Relaxed structures from a DFT study of an adlayer of PhEt on Ru(10-11)

They can include metastable forms and reference structures, such as a clean host or a free molecule. Learned potentials proposed many of the starting structures, and made any amorphous part.

A slab (C16H20Ru96), relaxed in rev-vdW-DF2 with the first 48 atoms held:
132
Lattice="12.7002 0 0 -2.2867 12.4927 0 0 0 27.5" pbc="T T F"
Ru -0.196 1.928 6
Ru 6.154 1.928 6
Ru 1.54 4.01 6
Ru 7.89 4.01 6
Ru 3.275 6.092 6
Ru 9.625 6.092 6
Ru -1.339 8.174 6
Ru 5.011 8.174 6
Ru 0.396 10.256 6
Ru 6.746 10.256 6
Ru 2.132 12.338 6
Ru 8.482 12.338 6
Ru 2.401 1.528 6.343
Ru 8.751 1.528 6.343
Ru 4.136 3.61 6.343
Ru 10.486 3.61 6.343
Ru -0.478 5.692 6.343
Ru 5.872 5.692 6.343
Ru 1.257 7.774 6.343
Ru 7.607 7.774 6.343
Ru 2.993 9.856 6.343
Ru 9.343 9.856 6.343
Ru -1.622 11.938 6.343
Ru 4.728 11.938 6.343
Ru 4.419 1.61 8.058
Ru 10.769 1.61 8.058
Ru -0.196 3.692 8.058
Ru 6.154 3.692 8.058
Ru 1.54 5.774 8.058
Ru 7.89 5.774 8.058
Ru 3.275 7.856 8.058
Ru 9.625 7.856 8.058
Ru -1.339 9.939 8.058
Ru 5.011 9.939 8.058
Ru 0.396 12.021 8.058
Ru 6.746 12.021 8.058
Ru 0.665 1.21 8.401
Ru 7.015 1.21 8.401
Ru 2.401 3.292 8.401
Ru 8.751 3.292 8.401
Ru 4.136 5.374 8.401
Ru 10.486 5.374 8.401
Ru -0.478 7.456 8.401
Ru 5.872 7.456 8.401
Ru 1.257 9.539 8.401
Ru 7.607 9.539 8.401
Ru 2.993 11.621 8.401
Ru 9.343 11.621 8.401
Ru 2.672 1.297 10.137
Ru 4.405 3.38 10.142
Ru 10.767 3.376 10.15
Ru 6.149 5.464 10.148
Ru 7.875 7.541 10.146
Ru 1.532 7.551 10.148
Ru 9.615 9.631 10.15
Ru -1.344 11.715 10.134
Ru 4.997 11.711 10.141
Ru 9.028 1.306 10.152
Ru -0.21 5.459 10.155
Ru 3.269 9.632 10.175
Ru 5.271 0.883 10.488
Ru 11.629 0.892 10.474
Ru 0.665 2.978 10.475
Ru 7.001 2.99 10.479
Ru 2.398 5.078 10.488
Ru 8.736 5.059 10.484
Ru 4.15 7.144 10.493
Ru 10.46 7.145 10.486
Ru -0.485 9.228 10.486
Ru 5.869 9.216 10.498
Ru 1.256 11.307 10.475
Ru 7.59 11.302 10.485
Ru 0.955 0.972 12.145
Ru 7.332 0.996 12.126
Ru 2.692 3.043 12.144
Ru 9.068 3.021 12.128
Ru 4.425 5.096 12.131
Ru 10.812 5.1 12.139
Ru -0.19 7.18 12.123
Ru 7.922 9.323 12.141
Ru 9.646 11.383 12.14
Ru 6.166 7.187 12.189
Ru 1.516 9.259 12.178
Ru 3.32 11.418 12.218
Ru 3.526 0.622 12.441
Ru 9.902 0.581 12.423
Ru 5.247 2.654 12.407
Ru 11.634 2.65 12.433
Ru 0.667 4.732 12.425
Ru 2.397 6.764 12.414
Ru 10.507 8.935 12.413
Ru -0.518 11.015 12.442
Ru 5.92 11.018 12.406
Ru 7.018 4.654 12.539
Ru 8.852 6.833 12.543
Ru 4.144 8.905 12.538
C 1.156 10.404 14.086
C 2.12 11.518 14.107
C 6.442 6.94 14.34
C 1.626 9.052 14.323
C 7.671 7.724 14.388
C 3.528 11.271 14.383
C 6.558 5.492 14.547
C 9.045 5.716 14.52
C 3.049 8.791 14.541
H 7.569 8.811 14.544
H 0.13 10.634 14.478
H 1.727 12.489 14.503
C 7.848 4.876 14.575
H 10.181 8.918 14.633
C 3.979 9.876 14.553
C 8.953 7.138 14.669
H 5.543 7.42 14.742
H 0.914 8.325 14.726
H 6.364 0.83 14.753
H 10.004 5.239 14.757
H 7.958 3.875 15.002
H 5.705 4.972 14.987
H 5.383 12.166 15.026
H 11.029 7.407 15.093
H 3.311 7.862 15.057
H 4.924 9.743 15.092
C 10.086 7.963 15.221
C 4.297 12.319 15.166
C 9.879 8.35 16.691
C 3.95 12.277 16.66
H 8.963 8.945 16.818
H 2.88 12.481 16.822
H 10.726 8.947 17.059
H 4.173 11.29 17.093
H 6.815 0.537 17.216
H 9.792 7.45 17.319

A slab (C16H20Ru96), relaxed in rev-vdW-DF2 with the first 48 atoms held:
132
Lattice="12.7002 0 0 -2.2867 12.4927 0 0 0 27.5" pbc="T T F"
Ru -0.196 1.928 6
Ru 6.154 1.928 6
Ru 1.54 4.01 6
Ru 7.89 4.01 6
Ru 3.275 6.092 6
Ru 9.625 6.092 6
Ru -1.339 8.174 6
Ru 5.011 8.174 6
Ru 0.396 10.256 6
Ru 6.746 10.256 6
Ru 2.132 12.338 6
Ru 8.482 12.338 6
Ru 2.401 1.528 6.343
Ru 8.751 1.528 6.343
Ru 4.136 3.61 6.343
Ru 10.486 3.61 6.343
Ru -0.478 5.692 6.343
Ru 5.872 5.692 6.343
Ru 1.257 7.774 6.343
Ru 7.607 7.774 6.343
Ru 2.993 9.856 6.343
Ru 9.343 9.856 6.343
Ru -1.622 11.938 6.343
Ru 4.728 11.938 6.343
Ru 4.419 1.61 8.058
Ru 10.769 1.61 8.058
Ru -0.196 3.692 8.058
Ru 6.154 3.692 8.058
Ru 1.54 5.774 8.058
Ru 7.89 5.774 8.058
Ru 3.275 7.856 8.058
Ru 9.625 7.856 8.058
Ru -1.339 9.939 8.058
Ru 5.011 9.939 8.058
Ru 0.396 12.021 8.058
Ru 6.746 12.021 8.058
Ru 0.665 1.21 8.401
Ru 7.015 1.21 8.401
Ru 2.401 3.292 8.401
Ru 8.751 3.292 8.401
Ru 4.136 5.374 8.401
Ru 10.486 5.374 8.401
Ru -0.478 7.456 8.401
Ru 5.872 7.456 8.401
Ru 1.257 9.539 8.401
Ru 7.607 9.539 8.401
Ru 2.993 11.621 8.401
Ru 9.343 11.621 8.401
Ru 2.673 1.306 10.142
Ru 9.02 1.296 10.148
Ru 4.409 3.38 10.127
Ru 10.756 3.39 10.146
Ru 7.887 7.549 10.144
Ru 3.263 9.639 10.145
Ru 9.621 9.619 10.147
Ru -1.352 11.715 10.14
Ru -0.19 5.454 10.153
Ru 6.14 5.462 10.15
Ru 1.523 7.537 10.168
Ru 4.994 11.723 10.176
Ru 5.264 0.898 10.511
Ru 11.613 0.893 10.48
Ru 0.655 2.974 10.471
Ru 7.015 2.969 10.478
Ru 2.409 5.069 10.471
Ru 8.745 5.066 10.478
Ru 10.515 7.134 10.499
Ru 4.122 7.162 10.48
Ru -0.478 9.195 10.492
Ru 5.86 9.239 10.477
Ru 1.265 11.309 10.485
Ru 7.586 11.309 10.475
Ru 0.963 0.962 12.143
Ru 2.692 3.044 12.117
Ru 9.06 3.056 12.134
Ru 4.465 5.116 12.131
Ru 10.748 5.111 12.136
Ru 6.171 7.201 12.138
Ru 1.554 9.302 12.123
Ru 7.92 9.274 12.138
Ru 9.637 11.369 12.14
Ru 7.312 0.965 12.197
Ru 3.322 11.381 12.239
Ru -0.17 7.194 12.26
Ru 9.93 0.585 12.417
Ru 11.601 2.621 12.402
Ru 7.022 4.772 12.422
Ru 8.729 6.835 12.417
Ru 4.158 8.9 12.397
Ru 10.464 8.926 12.415
Ru 5.932 10.946 12.428
Ru -0.517 10.991 12.398
Ru 3.517 0.552 12.494
Ru 5.279 2.688 12.498
Ru 0.674 4.602 12.513
Ru 2.502 6.835 12.543
C 6.986 0.538 14.314
C 3.829 11.838 14.346
C 6.396 1.861 14.421
C -0.545 6.26 14.405
C 0.237 7.463 14.442
C 2.39 12.057 14.395
C 1.699 7.325 14.544
C 4.097 0.883 14.553
C 4.979 2.047 14.57
C 1.499 4.837 14.578
C 0.072 4.952 14.557
C 2.323 6.035 14.596
H 11.093 6.342 14.658
H 0.129 9.599 14.702
H 1.788 11.214 14.744
H 7.964 0.424 14.798
H 7.058 2.664 14.75
H -1.441 8.786 14.759
H 5.439 10.478 14.843
H 1.942 3.907 14.943
H -0.546 4.141 14.948
H 3.832 9.736 14.868
H 3.332 5.953 15.008
H 2.236 8.175 14.975
H 3.155 0.952 15.106
H 4.636 2.937 15.106
C -0.381 8.69 15.081
C 4.381 10.662 15.138
C -0.32 8.647 16.612
C 4.311 10.882 16.655
H 4.863 11.788 16.948
H -0.858 7.769 17.002
H 0.722 8.589 16.965
H -0.777 9.549 17.045
H 3.267 11.002 16.983
H 4.746 10.029 17.195

A slab (C24H30Ru96), relaxed in rev-vdW-DF2 with the first 48 atoms held:
150
Lattice="12.7002 0 0 -2.2867 12.4927 0 0 0 27.5" pbc="T T F"
Ru -0.196 1.928 6
Ru 6.154 1.928 6
Ru 1.54 4.01 6
Ru 7.89 4.01 6
Ru 3.275 6.092 6
Ru 9.625 6.092 6
Ru -1.339 8.174 6
Ru 5.011 8.174 6
Ru 0.396 10.256 6
Ru 6.746 10.256 6
Ru 2.132 12.338 6
Ru 8.482 12.338 6
Ru 2.401 1.528 6.343
Ru 8.751 1.528 6.343
Ru 4.136 3.61 6.343
Ru 10.486 3.61 6.343
Ru -0.478 5.692 6.343
Ru 5.872 5.692 6.343
Ru 1.257 7.774 6.343
Ru 7.607 7.774 6.343
Ru 2.993 9.856 6.343
Ru 9.343 9.856 6.343
Ru -1.622 11.938 6.343
Ru 4.728 11.938 6.343
Ru 4.419 1.61 8.058
Ru 10.769 1.61 8.058
Ru -0.196 3.692 8.058
Ru 6.154 3.692 8.058
Ru 1.54 5.774 8.058
Ru 7.89 5.774 8.058
Ru 3.275 7.856 8.058
Ru 9.625 7.856 8.058
Ru -1.339 9.939 8.058
Ru 5.011 9.939 8.058
Ru 0.396 12.021 8.058
Ru 6.746 12.021 8.058
Ru 0.665 1.21 8.401
Ru 7.015 1.21 8.401
Ru 2.401 3.292 8.401
Ru 8.751 3.292 8.401
Ru 4.136 5.374 8.401
Ru 10.486 5.374 8.401
Ru -0.478 7.456 8.401
Ru 5.872 7.456 8.401
Ru 1.257 9.539 8.401
Ru 7.607 9.539 8.401
Ru 2.993 11.621 8.401
Ru 9.343 11.621 8.401
Ru 2.684 1.29 10.143
Ru 9.026 1.3 10.133
Ru 4.409 3.393 10.142
Ru -0.216 5.455 10.143
Ru 6.144 5.471 10.143
Ru 7.87 7.545 10.133
Ru 1.534 7.551 10.149
Ru 3.272 9.623 10.143
Ru 9.611 9.623 10.147
Ru 4.998 11.708 10.139
Ru 10.751 3.396 10.165
Ru -1.347 11.715 10.173
Ru 5.275 0.863 10.499
Ru 11.627 0.905 10.484
Ru 0.649 2.964 10.476
Ru 7.027 2.974 10.478
Ru 2.384 5.066 10.48
Ru 8.738 5.062 10.509
Ru 4.128 7.144 10.476
Ru 10.483 7.14 10.482
Ru -0.495 9.231 10.472
Ru 5.873 9.234 10.478
Ru 1.267 11.303 10.482
Ru 7.605 11.326 10.483
Ru 7.333 0.954 12.127
Ru 2.714 3.067 12.125
Ru 4.447 5.118 12.137
Ru -0.165 7.203 12.121
Ru 6.154 7.203 12.122
Ru 1.512 9.266 12.139
Ru 7.91 9.273 12.115
Ru 1.017 0.982 12.194
Ru 9.039 3.06 12.189
Ru 10.773 5.117 12.228
Ru 9.619 11.333 12.19
Ru 3.322 11.361 12.183
Ru 3.599 0.607 12.403
Ru 9.89 0.583 12.421
Ru 5.262 2.662 12.398
Ru 11.672 2.657 12.431
Ru 0.681 4.748 12.41
Ru 2.369 6.775 12.415
Ru 10.495 8.865 12.404
Ru 6.998 4.727 12.515
Ru 8.755 6.847 12.492
Ru 4.132 8.785 12.546
Ru 5.945 10.972 12.537
Ru -0.455 10.962 12.558
C -0.139 1.094 14.106
C 9.316 12.467 14.102
C 1.268 0.825 14.345
C 9.245 3.484 14.326
C 10.27 4.54 14.322
C 9.807 11.121 14.328
C 3.649 11.2 14.346
C 9.857 5.925 14.416
C 3.06 9.873 14.403
H 10.577 0.193 14.492
H 12.19 2.071 14.5
C 7.84 3.847 14.512
C 5.253 8.804 14.502
C 5.101 11.299 14.545
H 7.109 1.831 14.644
C 7.459 5.226 14.609
C 8.467 6.288 14.563
H 1.973 9.808 14.56
C 5.908 10.114 14.563
C -1.467 10.85 14.578
C -0.549 11.948 14.576
H 2.255 7.214 14.686
C 3.831 8.689 14.67
H 9.101 10.389 14.733
H 3.04 12.03 14.729
H 1.875 1.639 14.752
H 9.541 2.547 14.816
H 11.224 4.3 14.804
H 10.611 6.636 14.757
H 5.861 7.926 14.753
H 10.989 8.744 14.935
H 5.881 3.068 14.976
H 6.901 10.156 15.022
H 5.491 12.211 15.004
C 6.942 2.803 15.148
H 6.515 5.451 15.117
H 3.869 6.601 15.134
H 8.246 7.214 15.108
H 0.398 11.831 15.115
C 3.189 7.46 15.257
H -0.093 9.345 15.281
C -1.159 9.601 15.378
C 7.196 2.659 16.654
C 2.806 7.637 16.732
H 8.239 2.371 16.855
H 2.091 8.465 16.86
C -1.542 9.745 16.857
H 10.086 9.966 16.973
H 6.541 1.888 17.088
H 2.342 6.721 17.126
H 7.002 3.607 17.178
H 3.695 7.862 17.341
H -0.978 10.565 17.326
H -1.325 8.819 17.41

A slab (C24H30Ru96), relaxed in rev-vdW-DF2 with the first 48 atoms held:
150
Lattice="12.7002 0 0 -2.2867 12.4927 0 0 0 27.5" pbc="T T F"
Ru -0.196 1.928 6
Ru 6.154 1.928 6
Ru 1.54 4.01 6
Ru 7.89 4.01 6
Ru 3.275 6.092 6
Ru 9.625 6.092 6
Ru -1.339 8.174 6
Ru 5.011 8.174 6
Ru 0.396 10.256 6
Ru 6.746 10.256 6
Ru 2.132 12.338 6
Ru 8.482 12.338 6
Ru 2.401 1.528 6.343
Ru 8.751 1.528 6.343
Ru 4.136 3.61 6.343
Ru 10.486 3.61 6.343
Ru -0.478 5.692 6.343
Ru 5.872 5.692 6.343
Ru 1.257 7.774 6.343
Ru 7.607 7.774 6.343
Ru 2.993 9.856 6.343
Ru 9.343 9.856 6.343
Ru -1.622 11.938 6.343
Ru 4.728 11.938 6.343
Ru 4.419 1.61 8.058
Ru 10.769 1.61 8.058
Ru -0.196 3.692 8.058
Ru 6.154 3.692 8.058
Ru 1.54 5.774 8.058
Ru 7.89 5.774 8.058
Ru 3.275 7.856 8.058
Ru 9.625 7.856 8.058
Ru -1.339 9.939 8.058
Ru 5.011 9.939 8.058
Ru 0.396 12.021 8.058
Ru 6.746 12.021 8.058
Ru 0.665 1.21 8.401
Ru 7.015 1.21 8.401
Ru 2.401 3.292 8.401
Ru 8.751 3.292 8.401
Ru 4.136 5.374 8.401
Ru 10.486 5.374 8.401
Ru -0.478 7.456 8.401
Ru 5.872 7.456 8.401
Ru 1.257 9.539 8.401
Ru 7.607 9.539 8.401
Ru 2.993 11.621 8.401
Ru 9.343 11.621 8.401
Ru 9.028 1.306 10.147
Ru 4.41 3.38 10.133
Ru 10.759 3.393 10.133
Ru -0.212 5.464 10.143
Ru 6.147 5.468 10.139
Ru 1.519 7.545 10.142
Ru 7.887 7.542 10.143
Ru 3.277 9.621 10.143
Ru 9.612 9.624 10.149
Ru -1.342 11.723 10.143
Ru 2.658 1.306 10.165
Ru 4.998 11.709 10.173
Ru 5.266 0.893 10.484
Ru 11.628 0.896 10.482
Ru 0.657 2.987 10.509
Ru 6.992 2.973 10.483
Ru 2.403 5.045 10.478
Ru 8.738 5.053 10.478
Ru 4.164 7.148 10.499
Ru 10.48 7.145 10.476
Ru -0.49 9.236 10.48
Ru 5.873 9.211 10.482
Ru 1.264 11.32 10.476
Ru 7.594 11.317 10.472
Ru 9.067 3.042 12.115
Ru 4.445 5.108 12.127
Ru 10.786 5.143 12.122
Ru -0.17 7.197 12.137
Ru 1.536 9.271 12.124
Ru 7.922 9.337 12.139
Ru 9.648 11.358 12.122
Ru 0.969 0.975 12.228
Ru 7.348 0.991 12.19
Ru 2.681 3.05 12.19
Ru 6.186 7.18 12.183
Ru 3.281 11.315 12.194
Ru 3.551 0.533 12.431
Ru 9.933 0.573 12.403
Ru 5.27 2.659 12.421
Ru 2.392 6.837 12.398
Ru 4.114 8.843 12.403
Ru 10.526 8.943 12.415
Ru -0.484 10.967 12.41
Ru 11.605 2.648 12.492
Ru 7.042 4.67 12.537
Ru 0.673 4.758 12.515
Ru 8.866 6.847 12.547
Ru 5.899 10.967 12.558
C 6.177 1.084 14.102
C 2.962 12.432 14.106
C 7.59 0.844 14.328
C 1.444 1.571 14.322
C 2.301 2.768 14.326
C 6.404 6.889 14.346
C 3.479 11.097 14.345
C 0.008 1.73 14.417
C 7.605 7.707 14.403
H 4.221 0.129 14.5
H 5.777 2.054 14.493
C 1.692 4.086 14.511
C 6.567 5.442 14.545
C 9.048 5.74 14.502
C 12.103 3.033 14.564
C 0.268 4.214 14.609
C 7.877 4.861 14.563
H 3.546 5.166 14.643
H 7.473 8.787 14.56
C 4.912 10.882 14.576
C 5.826 11.982 14.578
H 8.182 1.671 14.734
C 8.907 7.159 14.671
H 5.479 7.34 14.728
H 10.076 8.974 14.685
H 1.851 0.675 14.804
H 12.144 0.861 14.758
H 3.275 2.644 14.816
H 10.021 5.298 14.753
H 2.788 10.353 14.752
H 10.138 0.114 14.941
H 8.014 3.877 15.023
H 5.739 4.896 15.003
H 2.108 6.152 14.976
H 11.153 3.085 15.108
H -0.122 5.103 15.118
C 2.56 5.155 15.147
H 10.968 7.496 15.135
H 5.197 9.971 15.115
C 10.001 8.012 15.257
H 7.556 10.903 15.279
C 7.109 11.905 15.38
C 2.748 4.93 16.653
C 9.757 8.358 16.732
H 3.221 3.956 16.852
H 8.815 8.913 16.858
C 6.896 12.249 16.86
H 8.767 0.769 16.978
H 3.387 5.713 17.088
H 10.575 8.98 17.125
H 1.78 4.947 17.177
H 9.695 7.444 17.341
H 6.193 11.541 17.325
H 7.845 12.205 17.413

A slab (C24H30Ru96), relaxed in rev-vdW-DF2 with the first 48 atoms held:
150
Lattice="12.7002 0 0 -2.2867 12.4927 0 0 0 27.5" pbc="T T F"
Ru -0.196 1.928 6
Ru 6.154 1.928 6
Ru 1.54 4.01 6
Ru 7.89 4.01 6
Ru 3.275 6.092 6
Ru 9.625 6.092 6
Ru -1.339 8.174 6
Ru 5.011 8.174 6
Ru 0.396 10.256 6
Ru 6.746 10.256 6
Ru 2.132 12.338 6
Ru 8.482 12.338 6
Ru 2.401 1.528 6.343
Ru 8.751 1.528 6.343
Ru 4.136 3.61 6.343
Ru 10.486 3.61 6.343
Ru -0.478 5.692 6.343
Ru 5.872 5.692 6.343
Ru 1.257 7.774 6.343
Ru 7.607 7.774 6.343
Ru 2.993 9.856 6.343
Ru 9.343 9.856 6.343
Ru -1.622 11.938 6.343
Ru 4.728 11.938 6.343
Ru 4.419 1.61 8.058
Ru 10.769 1.61 8.058
Ru -0.196 3.692 8.058
Ru 6.154 3.692 8.058
Ru 1.54 5.774 8.058
Ru 7.89 5.774 8.058
Ru 3.275 7.856 8.058
Ru 9.625 7.856 8.058
Ru -1.339 9.939 8.058
Ru 5.011 9.939 8.058
Ru 0.396 12.021 8.058
Ru 6.746 12.021 8.058
Ru 0.665 1.21 8.401
Ru 7.015 1.21 8.401
Ru 2.401 3.292 8.401
Ru 8.751 3.292 8.401
Ru 4.136 5.374 8.401
Ru 10.486 5.374 8.401
Ru -0.478 7.456 8.401
Ru 5.872 7.456 8.401
Ru 1.257 9.539 8.401
Ru 7.607 9.539 8.401
Ru 2.993 11.621 8.401
Ru 9.343 11.621 8.401
Ru 2.682 1.291 10.143
Ru 9.021 1.305 10.134
Ru 4.407 3.396 10.136
Ru -0.214 5.458 10.145
Ru 6.147 5.469 10.138
Ru 7.876 7.541 10.129
Ru 1.529 7.556 10.145
Ru 9.612 9.625 10.147
Ru 10.746 3.397 10.164
Ru 3.277 9.619 10.152
Ru -1.346 11.716 10.174
Ru 4.994 11.701 10.159
Ru 5.273 0.864 10.498
Ru 11.623 0.907 10.484
Ru 0.647 2.964 10.475
Ru 7.025 2.973 10.478
Ru 2.384 5.064 10.478
Ru 8.736 5.064 10.507
Ru 4.128 7.137 10.469
Ru 10.485 7.146 10.479
Ru -0.493 9.238 10.475
Ru 5.875 9.229 10.471
Ru 1.279 11.311 10.49
Ru 7.602 11.326 10.486
Ru 7.321 0.96 12.124
Ru 2.712 3.07 12.122
Ru 4.441 5.132 12.142
Ru -0.162 7.211 12.123
Ru 6.165 7.203 12.118
Ru 1.517 9.279 12.133
Ru 7.908 9.26 12.12
Ru 1.013 0.987 12.192
Ru 9.05 3.057 12.207
Ru 10.786 5.12 12.212
Ru 9.613 11.332 12.192
Ru 3.311 11.352 12.261
Ru 3.592 0.617 12.402
Ru 9.887 0.582 12.414
Ru 5.257 2.674 12.387
Ru 11.672 2.662 12.427
Ru 0.699 4.761 12.411
Ru 2.371 6.788 12.402
Ru 10.492 8.868 12.405
Ru 6.983 4.729 12.505
Ru 8.757 6.84 12.509
Ru 4.136 8.767 12.512
Ru 5.958 10.972 12.538
Ru -0.463 10.969 12.563
C -0.162 1.113 14.098
C 9.304 12.477 14.098
C 1.246 0.859 14.343
C 9.43 3.472 14.32
C 10.413 4.563 14.309
C 9.803 11.134 14.331
C 8.021 3.807 14.422
C 9.94 5.936 14.376
C 2.947 10.493 14.398
C 3.776 11.662 14.446
H 10.564 0.196 14.489
H 12.162 2.087 14.494
C 3.508 9.16 14.545
C 7.573 5.168 14.561
C 8.544 6.269 14.591
C 4.928 8.991 14.577
C 5.801 10.156 14.594
H 1.89 10.61 14.648
C -1.468 10.879 14.582
C 5.23 11.469 14.55
C -0.565 11.987 14.578
H 4.478 0.62 14.71
H 10.674 6.668 14.72
H 9.099 10.406 14.744
H 6.101 1.295 14.764
H 1.843 1.68 14.75
H 9.73 2.547 14.826
H 7.355 3.017 14.772
H 11.372 4.375 14.805
H 2.858 8.373 14.936
H 5.321 8.043 14.95
H 11.062 8.766 14.958
H 6.802 10.03 15.016
H 5.799 12.303 14.974
C 5.503 0.422 15.089
H 6.628 5.331 15.091
H 0.367 11.884 15.141
H 8.897 8.265 15.306
H -0.05 9.43 15.309
H 7.214 7.744 15.397
C -1.127 9.648 15.396
C 8.25 7.407 15.55
C 5.478 0.331 16.619
C -1.526 9.797 16.87
H 6.49 0.168 17.021
C 8.455 6.997 17.015
H 10.095 9.985 16.976
H 2.561 11.984 16.952
H 5.08 1.257 17.06
H 9.498 6.696 17.197
H 7.808 6.148 17.282
H -0.992 10.642 17.333
H -1.284 8.886 17.437
H 8.218 7.831 17.694

A slab (C24H30Ru96), relaxed in rev-vdW-DF2 with the first 48 atoms held:
150
Lattice="12.7002 0 0 -2.2867 12.4927 0 0 0 27.5" pbc="T T F"
Ru -0.196 1.928 6
Ru 6.154 1.928 6
Ru 1.54 4.01 6
Ru 7.89 4.01 6
Ru 3.275 6.092 6
Ru 9.625 6.092 6
Ru -1.339 8.174 6
Ru 5.011 8.174 6
Ru 0.396 10.256 6
Ru 6.746 10.256 6
Ru 2.132 12.338 6
Ru 8.482 12.338 6
Ru 2.401 1.528 6.343
Ru 8.751 1.528 6.343
Ru 4.136 3.61 6.343
Ru 10.486 3.61 6.343
Ru -0.478 5.692 6.343
Ru 5.872 5.692 6.343
Ru 1.257 7.774 6.343
Ru 7.607 7.774 6.343
Ru 2.993 9.856 6.343
Ru 9.343 9.856 6.343
Ru -1.622 11.938 6.343
Ru 4.728 11.938 6.343
Ru 4.419 1.61 8.058
Ru 10.769 1.61 8.058
Ru -0.196 3.692 8.058
Ru 6.154 3.692 8.058
Ru 1.54 5.774 8.058
Ru 7.89 5.774 8.058
Ru 3.275 7.856 8.058
Ru 9.625 7.856 8.058
Ru -1.339 9.939 8.058
Ru 5.011 9.939 8.058
Ru 0.396 12.021 8.058
Ru 6.746 12.021 8.058
Ru 0.665 1.21 8.401
Ru 7.015 1.21 8.401
Ru 2.401 3.292 8.401
Ru 8.751 3.292 8.401
Ru 4.136 5.374 8.401
Ru 10.486 5.374 8.401
Ru -0.478 7.456 8.401
Ru 5.872 7.456 8.401
Ru 1.257 9.539 8.401
Ru 7.607 9.539 8.401
Ru 2.993 11.621 8.401
Ru 9.343 11.621 8.401
Ru 9.026 1.313 10.144
Ru 4.406 3.379 10.136
Ru 10.76 3.385 10.133
Ru -0.221 5.462 10.143
Ru 6.153 5.467 10.148
Ru 1.527 7.546 10.138
Ru 7.88 7.536 10.143
Ru 9.614 9.632 10.145
Ru -1.341 11.718 10.139
Ru 5.001 11.704 10.137
Ru 2.66 1.308 10.167
Ru 3.272 9.628 10.174
Ru 5.263 0.876 10.484
Ru 11.643 0.893 10.476
Ru 0.656 2.983 10.508
Ru 6.993 2.983 10.47
Ru 8.738 5.048 10.475
Ru 2.4 5.059 10.485
Ru 4.152 7.145 10.494
Ru 10.474 7.146 10.479
Ru -0.473 9.238 10.488
Ru 5.874 9.211 10.495
Ru 1.257 11.315 10.476
Ru 7.59 11.304 10.481
Ru 7.334 0.987 12.116
Ru 9.058 3.015 12.122
Ru 4.45 5.102 12.12
Ru 10.776 5.129 12.122
Ru -0.188 7.185 12.122
Ru 7.93 9.317 12.134
Ru 9.636 11.364 12.136
Ru 0.972 0.979 12.216
Ru 2.679 3.051 12.2
Ru 6.18 7.177 12.198
Ru 1.526 9.254 12.192
Ru 3.345 11.402 12.215
Ru 3.596 0.589 12.432
Ru 9.875 0.565 12.409
Ru 5.28 2.647 12.396
Ru 2.402 6.782 12.391
Ru 10.51 8.929 12.404
Ru -0.509 10.971 12.43
Ru 5.931 11.01 12.407
Ru 11.599 2.635 12.492
Ru 7.026 4.643 12.547
Ru 0.661 4.753 12.512
Ru 8.858 6.839 12.55
Ru 4.149 8.892 12.541
C 1.204 10.386 14.093
C 2.16 11.509 14.096
C 1.383 1.515 14.322
C 2.263 2.698 14.327
C 1.693 9.042 14.338
C -0.05 1.701 14.426
C 6.467 6.889 14.355
C 7.684 7.69 14.413
C 3.571 11.286 14.381
C 1.676 4.024 14.507
C 9.09 5.701 14.486
H 0.175 10.605 14.48
H 1.769 12.486 14.486
C 12.07 3.011 14.57
C 0.251 4.179 14.599
C 7.907 4.839 14.557
H 3.528 5.114 14.65
C 6.607 5.441 14.557
C 3.124 8.804 14.552
H 7.57 8.774 14.575
C 4.04 9.9 14.556
H 12.06 0.841 14.748
H 6.375 0.855 14.736
H 10.061 5.24 14.712
C 8.976 7.119 14.675
H 10.165 8.921 14.701
H 1.772 0.616 14.813
H 3.236 2.556 14.813
H 5.561 7.354 14.76
H 0.99 8.314 14.755
H 8.035 3.842 14.989
H 5.777 4.908 15.025
H 2.074 6.071 15.009
H 5.404 12.212 15.042
H 11.114 3.081 15.1
H -0.12 5.071 15.118
H 11.053 7.416 15.077
H 3.404 7.889 15.08
H 4.991 9.778 15.086
C 2.545 5.081 15.159
C 10.099 7.944 15.248
C 4.314 12.352 15.164
C 2.741 4.834 16.661
C 9.91 8.246 16.74
C 3.943 12.321 16.653
H 5.154 0.019 16.796
H 3.237 3.868 16.841
H 8.981 8.809 16.913
H 3.365 5.622 17.109
H 10.748 8.844 17.127
H 4.171 11.341 17.1
H 6.788 0.595 17.211
H 1.774 4.821 17.187
H 9.854 7.313 17.321
